Relaxed crystal structures

NbSeI (R3m), relaxed in r2SCAN+D4:
{"group": "R3m", "cell": {"a": 7.766, "c": 18.462}, "sites": [["Nb", "3a", 0, 0, 0], ["Nb", "9b", 0.1347, 0.8653, 0.8789], ["Se", "3a", 0, 0, 0.7815], ["Se", "9b", 0.1555, 0.8445, 0.6166], ["I", "3a", 0, 0, 0.2847], ["I", "9b", 0.1623, 0.8377, 0.1169]]}

ScNbSe2I5 (F222), relaxed in r2SCAN+D4:
{"group": "F222", "cell": {"a": 8.612, "b": 11.896, "c": 25.029}, "sites": [["Nb", "8g", 0, 0, 0.0587], ["Sc", "8h", 0.25, 0.25, 0.1665], ["Se", "16k", 0.2154, 0.0957, 0.0003], ["I", "16k", 0.2393, 0.0101, 0.1479], ["I", "16k", 0.9918, 0.242, 0.0931], ["I", "8j", 0.4795, 0.25, 0.25]]}

ThNbSe2Br6 (C2/m), relaxed in r2SCAN+D4:
{"group": "C2/m", "cell": {"a": 7.09, "b": 25.267, "c": 6.805, "beta": 104.95}, "sites": [["Nb", "4g", 0, 0.0582, 0], ["Th", "4h", 0, 0.1837, 0.5], ["Se", "4i", 0.1225, 0, 0.3259], ["Se", "4i", 0.3176, 0, 0.1074], ["Br", "8j", 0.2233, 0.1364, 0.2323], ["Br", "8j", 0.7731, 0.0953, 0.2492], ["Br", "8j", 0.118, 0.2739, 0.2686]]}

YNbSe2Br5 (F222), relaxed in r2SCAN+D4:
{"group": "F222", "cell": {"a": 8.161, "b": 11.35, "c": 24.576}, "sites": [["Nb", "8g", 0, 0, 0.06], ["Y", "8h", 0.25, 0.25, 0.1656], ["Se", "16k", 0.2267, 0.0999, -0.0001], ["Br", "16k", 0.2361, 0.0082, 0.1427], ["Br", "16k", 0.9849, 0.2347, 0.0943], ["Br", "8j", 0.4801, 0.25, 0.25]]}

YBr3 (Fddd), relaxed in r2SCAN+D4:
{"group": "Fddd", "origin": 1, "cell": {"a": 7.979, "b": 11.617, "c": 24.71}, "sites": [["Y", "16g", 0, 0, 0.0829], ["Br", "16e", 0.2393, 0, 0], ["Br", "32h", 0.2527, 0.0096, 0.1613]]}

ThNbSe2Br6 (C2/m), relaxed in r2SCAN+rVV10:
{"group": "C2/m", "cell": {"a": 7.045, "b": 25.232, "c": 6.779, "beta": 105.54}, "sites": [["Nb", "4g", 0, 0.0582, 0], ["Th", "4h", 0, 0.1836, 0.5], ["Se", "4i", 0.1236, 0, 0.3289], ["Se", "4i", 0.3208, 0, 0.1118], ["Br", "8j", 0.2254, 0.1363, 0.2345], ["Br", "8j", 0.7705, 0.0952, 0.2469], ["Br", "8j", 0.1152, 0.2738, 0.2667]]}
